Relaxed surfaces of VTiMoN3 (P-62c)

Miller indices refer to the conventional cell with roughly a = 4.9 Å, c = 5.5 Å. A slab's termination, or an adsorbate's site, needn't be the most stable one. Unless it was free, the lattice is the bulk crystal's, which may come from another functional.

A (11-20) slab (10 Mo, 30 N, 10 Ti and 10 V atoms), relaxed in r2SCAN with the first 24 atoms held:
60
Lattice="5.4552 0 0 0 8.4322 0 0 0 25.284" pbc="T T F"
V 1.364 0 10.631
V 4.091 0 10.631
Mo 1.364 2.811 10.631
Ti 4.091 2.811 10.631
Ti 1.364 5.621 10.631
Mo 4.091 5.621 10.631
N 0 0 12.218
N 2.728 0 12.218
N 0 2.842 12.272
N 2.728 2.842 12.272
N 0 5.59 12.272
N 2.728 5.59 12.272
Ti 1.364 1.405 13.066
Mo 4.091 1.405 13.066
V 1.364 4.216 13.066
V 4.091 4.216 13.066
Mo 1.364 7.027 13.066
Ti 4.091 7.027 13.066
N 0 1.374 14.706
N 2.728 1.374 14.706
N 0 4.216 14.653
N 2.728 4.216 14.653
N 0 7.058 14.706
N 2.728 7.058 14.706
N 0 0 7.521
N 2.728 0 7.521
N 2.758 2.864 7.571
N 5.425 2.864 7.571
N 0.03 5.569 7.571
N 2.697 5.569 7.571
Ti 1.364 1.428 8.085
Ti 4.091 7.005 8.085
Mo 4.091 1.413 8.159
V 1.364 4.22 8.162
V 4.091 4.212 8.162
Mo 1.364 7.019 8.159
N 2.737 1.376 9.837
N 5.446 1.376 9.837
N 0 4.216 9.819
N 2.728 4.216 9.819
N 0.009 7.056 9.837
N 2.719 7.056 9.837
V 1.364 0.005 15.495
Mo 1.364 2.802 15.502
Ti 4.091 2.807 15.509
Ti 1.364 5.626 15.509
Mo 4.091 5.63 15.502
V 4.091 8.427 15.495
N 0 0 17.092
N 2.728 0 17.092
N 0.011 2.843 17.202
N 2.717 2.843 17.202
N 2.738 5.589 17.202
N 5.444 5.589 17.202
V 1.364 4.223 17.812
V 4.091 4.209 17.812
Ti 1.364 1.372 17.909
Mo 4.091 1.372 17.908
Mo 1.364 7.061 17.908
Ti 4.091 7.06 17.909

A (11-21) slab (10 Mo, 30 N, 10 Ti and 10 V atoms), relaxed in r2SCAN with the first 24 atoms held:
60
Lattice="7.3116 0 0 2.4493 6.8892 0 0 0 24.9212" pbc="T T F"
N 7.198 1.602 10.734
N 5.577 3.936 10.684
N 3.92 6.245 10.734
Mo 5.088 1.871 10.902
Ti 3.467 4.167 10.902
V 9.158 6.463 10.902
N 3.506 0.792 11.845
N 1.921 3.038 11.845
N 7.612 5.372 11.796
V 1.432 1.011 12.014
Ti 7.123 3.307 12.014
Mo 5.502 5.603 12.014
N 9.647 6.809 12.907
N 5.541 2.229 12.956
N 3.956 4.474 12.956
Ti 5.088 0.15 13.125
V 3.467 2.447 13.125
Mo 1.846 4.743 13.125
N 1.921 1.356 14.019
N 7.576 3.665 14.068
N 5.991 5.911 14.068
Mo 7.123 1.587 14.237
V 5.502 3.883 14.237
Ti 3.881 6.18 14.237
N 3.392 4.069 7.547
N 9.101 6.43 7.512
N 5.012 1.854 7.59
Ti 8.751 4.49 7.65
Mo 7.086 6.76 7.692
V 3.145 2.153 7.755
N 1.574 1.108 8.458
N 7.205 3.416 8.496
N 5.593 5.632 8.525
Ti 6.741 1.328 8.59
V 5.113 3.599 8.637
Mo 3.481 5.883 8.594
N 3.539 2.498 9.636
N 1.896 4.822 9.633
N 5.158 0.158 9.653
Ti 3.028 0.417 9.827
Mo 1.417 2.735 9.821
V 7.111 5.014 9.814
N 3.987 2.803 15.132
N 5.582 0.472 15.168
N 2.326 5.121 15.161
Mo 3.461 0.72 15.341
Ti 1.848 3.032 15.312
V 7.534 5.314 15.33
N 7.567 1.863 16.34
N 5.979 4.217 16.322
Mo 3.884 4.467 16.449
N 4.312 6.527 16.393
V 9.55 6.712 16.427
Ti 5.452 2.148 16.536
N 2.33 3.348 17.304
N 8.051 5.647 17.257
N 3.873 1.09 17.359
V 1.949 1.478 17.399
Mo 7.679 3.652 17.488
Ti 6.132 6.012 17.489

A (11-22) slab (12 Mo, 36 N, 12 Ti and 12 V atoms), relaxed in r2SCAN with the first 24 atoms held:
72
Lattice="7.3116 0 0 0 8.4322 0 0 0 24.0967" pbc="T T F"
V 5.088 0 10.982
Mo 1.432 1.405 10.982
Mo 5.088 2.811 10.982
V 1.432 4.216 10.982
Ti 5.088 5.621 10.982
Ti 1.432 7.027 10.982
N 3.013 0 11.258
N 6.633 1.374 11.298
N 2.978 2.842 11.298
N 6.669 4.216 11.258
N 2.978 5.59 11.298
N 6.633 7.058 11.298
V 7.123 0 12.798
Ti 3.467 1.405 12.798
Ti 7.123 2.811 12.798
V 3.467 4.216 12.798
Mo 7.123 5.621 12.798
Mo 3.467 7.027 12.798
N 5.049 0 13.074
N 1.357 1.374 13.114
N 5.013 2.842 13.114
N 1.393 4.216 13.074
N 5.013 5.59 13.114
N 1.357 7.058 13.114
Mo 4.685 1.434 7.405
Mo 1.029 2.782 7.405
Ti 1.02 5.587 7.401
Ti 4.676 7.062 7.401
V 1.032 0.056 7.486
V 4.688 4.16 7.486
N 6.327 0.017 7.611
N 2.672 4.199 7.611
N 6.24 5.583 7.632
N 2.584 7.065 7.632
N 2.592 1.381 7.716
N 6.248 2.835 7.716
Mo 3.049 5.629 9.147
Mo 6.704 7.019 9.147
V 3.048 0.005 9.157
Ti 6.701 1.408 9.172
Ti 3.045 2.808 9.172
V 6.704 4.212 9.157
N 0.951 5.585 9.44
N 4.606 7.063 9.44
N 4.608 1.371 9.468
N 0.952 2.845 9.468
N 4.647 4.218 9.451
N 0.991 8.431 9.451
V 1.83 0.002 14.629
Mo 5.478 1.408 14.638
Mo 1.822 2.808 14.638
V 5.486 4.214 14.629
Ti 1.861 5.62 14.616
Ti 5.517 7.029 14.616
N 7.086 0.011 14.897
N 3.379 1.391 14.931
N 7.035 2.826 14.931
N 3.43 4.205 14.897
N 7.065 5.594 14.907
N 3.409 7.054 14.907
V 0.273 4.257 16.34
V 3.929 8.391 16.34
Mo 3.962 5.648 16.396
Mo 0.306 7 16.396
Ti 0.261 1.393 16.452
Ti 3.917 2.823 16.452
N 5.382 4.236 16.634
N 1.727 8.412 16.634
N 5.259 1.363 16.696
N 1.604 2.853 16.696
N 1.684 5.599 16.67
N 5.34 7.049 16.67

A (10-10) slab (6 Mo, 18 N, 6 Ti and 6 V atoms), relaxed in r2SCAN with the first 12 atoms held:
36
Lattice="4.8684 0 0 0 5.4552 0 0 0 25.9741" pbc="T T F"
N 4.021 0 11.566
V 2.434 1.364 11.566
N 4.021 2.728 11.566
V 2.434 4.091 11.566
N 1.641 0 12.94
N 1.641 2.728 12.94
Ti 0 1.364 12.971
Mo 0 4.091 12.971
N 4.075 0 14.408
Mo 2.434 1.364 14.377
N 4.075 2.728 14.408
Ti 2.434 4.091 14.377
V 0.172 1.364 7.482
N 1.452 2.729 7.46
V 0.09 4.091 7.507
N 1.452 5.454 7.46
N 4.042 0.012 8.701
Ti 2.417 1.364 8.745
N 4.042 2.716 8.701
Mo 2.414 4.091 8.709
N 1.645 0.001 10.198
Mo 4.864 1.364 10.167
N 1.645 2.727 10.198
Ti 4.863 4.091 10.172
V 4.864 1.364 15.777
N 1.588 2.732 15.773
V 4.86 4.091 15.781
N 1.588 5.45 15.773
Ti 2.436 1.364 17.186
N 4.054 2.734 17.172
Mo 2.408 4.091 17.211
N 4.054 5.449 17.172
N 1.531 0.001 18.502
Mo 0.104 1.364 18.489
N 1.531 2.727 18.502
Ti 0.084 4.091 18.538

A (21-30) slab (14 Mo, 42 N, 14 Ti and 14 V atoms), relaxed in r2SCAN with the first 32 atoms held:
84
Lattice="5.4552 0 0 0 12.8805 0 0 0 25.843" pbc="T T F"
N 0 4.9 11.021
N 2.728 4.9 11.021
V 1.364 9.2 11.057
V 4.091 9.2 11.057
N 0 2.12 11.611
N 2.728 2.12 11.611
Ti 1.364 6.44 11.588
Mo 4.091 6.44 11.588
Mo 1.364 3.68 12.119
Ti 4.091 3.68 12.119
N 0 12.301 12.131
N 2.728 12.301 12.131
N 0 9.5 12.615
N 2.728 9.5 12.615
V 1.364 0.92 12.65
V 4.091 0.92 12.65
N 0 6.72 13.205
N 2.728 6.72 13.205
Ti 1.364 11.04 13.181
Mo 4.091 11.04 13.181
N 0 4.021 13.724
N 2.728 4.021 13.724
Mo 1.364 8.28 13.712
Ti 4.091 8.28 13.712
N 0 1.22 14.208
N 2.728 1.22 14.208
V 1.364 5.52 14.244
V 4.091 5.52 14.244
Ti 1.364 2.76 14.775
Mo 4.091 2.76 14.775
N 0 11.32 14.798
N 2.728 11.32 14.798
N 2.742 11.414 7.543
N 5.441 11.414 7.543
N 2.734 8.581 8.006
N 5.448 8.581 8.006
V 1.364 12.613 7.954
V 4.091 12.673 7.969
Ti 1.364 10.01 8.344
Mo 4.091 10.02 8.391
N 0.026 5.803 8.586
N 2.702 5.803 8.586
Mo 1.364 7.308 8.921
Ti 4.091 7.292 8.861
N 2.748 3.159 9.096
N 5.435 3.159 9.096
N 0.007 0.332 9.407
N 2.721 0.332 9.407
V 1.364 4.62 9.434
V 4.091 4.624 9.443
Mo 4.091 1.927 9.94
Ti 1.364 1.927 9.953
N 2.733 10.385 10.034
N 5.45 10.385 10.034
N 0.007 7.691 10.541
N 2.721 7.691 10.541
Mo 1.364 11.968 10.52
Ti 4.091 11.961 10.531
Ti 4.091 0.002 15.315
N 2.736 8.62 15.318
N 5.447 8.62 15.318
Mo 1.364 12.879 15.312
V 1.364 10.137 15.821
V 4.091 10.135 15.826
N 2.733 5.818 15.871
N 5.45 5.818 15.871
N 2.75 3.022 16.391
N 5.433 3.022 16.391
Ti 1.364 7.38 16.425
Mo 4.091 7.396 16.428
Mo 1.364 4.527 16.835
Ti 4.091 4.571 16.904
N 0.012 0.376 16.979
N 2.715 0.376 16.979
V 4.091 1.85 17.31
V 1.364 1.864 17.311
N 2.735 10.476 17.383
N 5.448 10.476 17.383
N 2.729 7.855 17.944
N 5.454 7.855 17.944
Ti 1.364 11.933 17.937
Mo 4.091 11.965 17.94
Ti 4.091 9.214 18.413
Mo 1.364 9.257 18.361

A (21-31) slab (14 Mo, 42 N, 14 Ti and 14 V atoms), relaxed in r2SCAN with the first 32 atoms held:
84
Lattice="7.3116 0 0 -0.7922 10.0117 0 0 0 25.2573" pbc="T T F"
N 2.335 8.194 10.608
Ti 0.225 8.468 10.769
N 3.506 2.092 10.908
V 1.432 2.343 11.024
N 3.956 5.929 11.174
Mo 1.846 6.229 11.279
N 4.37 9.842 11.373
Mo 3.053 0.104 11.534
N 5.541 3.74 11.673
V 3.467 3.99 11.789
N 5.991 7.576 11.939
Ti 3.881 7.876 12.044
N -0.114 1.477 12.137
Ti 5.088 1.751 12.299
N 0.264 5.387 12.437
V 5.502 5.637 12.554
N 0.715 9.224 12.704
Mo 5.916 9.523 12.809
N 1.921 3.124 12.902
Mo -0.189 3.398 13.063
N 2.299 7.034 13.202
V 0.225 7.284 13.318
N 3.542 0.859 13.468
Ti 1.432 1.159 13.573
N 3.956 4.772 13.667
Ti 1.846 5.045 13.828
N 4.334 8.681 13.967
V 2.26 8.932 14.083
N 5.577 2.506 14.233
Mo 3.467 2.806 14.338
N 5.991 6.419 14.432
Mo 3.881 6.692 14.593
N 0.082 7.634 7.468
Ti 5.536 8.087 7.586
N 1.4 1.57 7.702
Ti 6.78 1.724 7.8
N 1.763 5.478 8.019
V -0.074 5.769 8.118
N 2.305 9.298 8.225
Mo 0.286 9.603 8.254
N 3.517 3.265 8.461
Mo 1.48 3.476 8.514
N 3.965 7.223 8.603
V 1.857 7.406 8.71
N 5.198 1.024 8.923
Ti 3.082 1.267 8.911
N 5.646 4.96 9.074
Ti 3.49 5.198 9.135
N 5.938 8.842 9.372
V 3.829 9.087 9.495
N -0.132 2.631 9.609
Mo 5.059 2.95 9.728
N 0.302 6.556 9.889
Mo 5.487 6.84 10.018
N 1.473 0.433 10.156
V 6.698 0.705 10.276
N 1.921 4.276 10.423
Ti -0.201 4.575 10.524
N 7.167 0.325 14.725
V 5.088 0.581 14.829
N 0.308 4.161 14.971
Ti 5.501 4.445 15.093
N 0.747 8.071 15.191
Ti 5.906 8.341 15.332
N 1.895 1.926 15.492
V 7.13 2.198 15.6
N 2.334 5.773 15.806
Mo 0.23 6.076 15.892
N 2.737 9.705 16.008
Mo 0.633 9.978 16.133
N 3.874 3.593 16.395
V 1.795 3.821 16.351
N 5.519 1.383 16.641
N 4.331 7.459 16.575
Ti 2.226 7.752 16.689
Ti 3.554 1.621 16.846
N 5.858 5.289 17.048
V 3.976 5.508 16.997
N 6.348 9.093 17.215
Mo 4.372 9.486 17.307
N 0.335 3.054 17.373
Mo 5.799 3.281 17.519
N 0.668 6.939 17.712
V 6.245 7.263 17.738
